Relaxed crystal structures

CaPd5Te (P4/mmm), relaxed in r2SCAN:
{"group": "P4/mmm", "cell": {"a": 4.15, "c": 7.369}, "sites": [["Ca", "1a", 0, 0, 0], ["Pd", "1c", 0.5, 0.5, 0], ["Pd", "4i", 0, 0.5, 0.2771], ["Te", "1d", 0.5, 0.5, 0.5]]}

YPd5Sb (P4/mmm), relaxed in r2SCAN:
{"group": "P4/mmm", "cell": {"a": 4.155, "c": 7.333}, "sites": [["Y", "1a", 0, 0, 0], ["Pd", "1c", 0.5, 0.5, 0], ["Pd", "4i", 0, 0.5, 0.2762], ["Sb", "1d", 0.5, 0.5, 0.5]]}

ZrPd5Te (P4/mmm), relaxed in r2SCAN:
{"group": "P4/mmm", "cell": {"a": 4.073, "c": 7.556}, "sites": [["Zr", "1a", 0, 0, 0], ["Pd", "1c", 0.5, 0.5, 0], ["Pd", "4i", 0, 0.5, 0.2554], ["Te", "1d", 0.5, 0.5, 0.5]]}
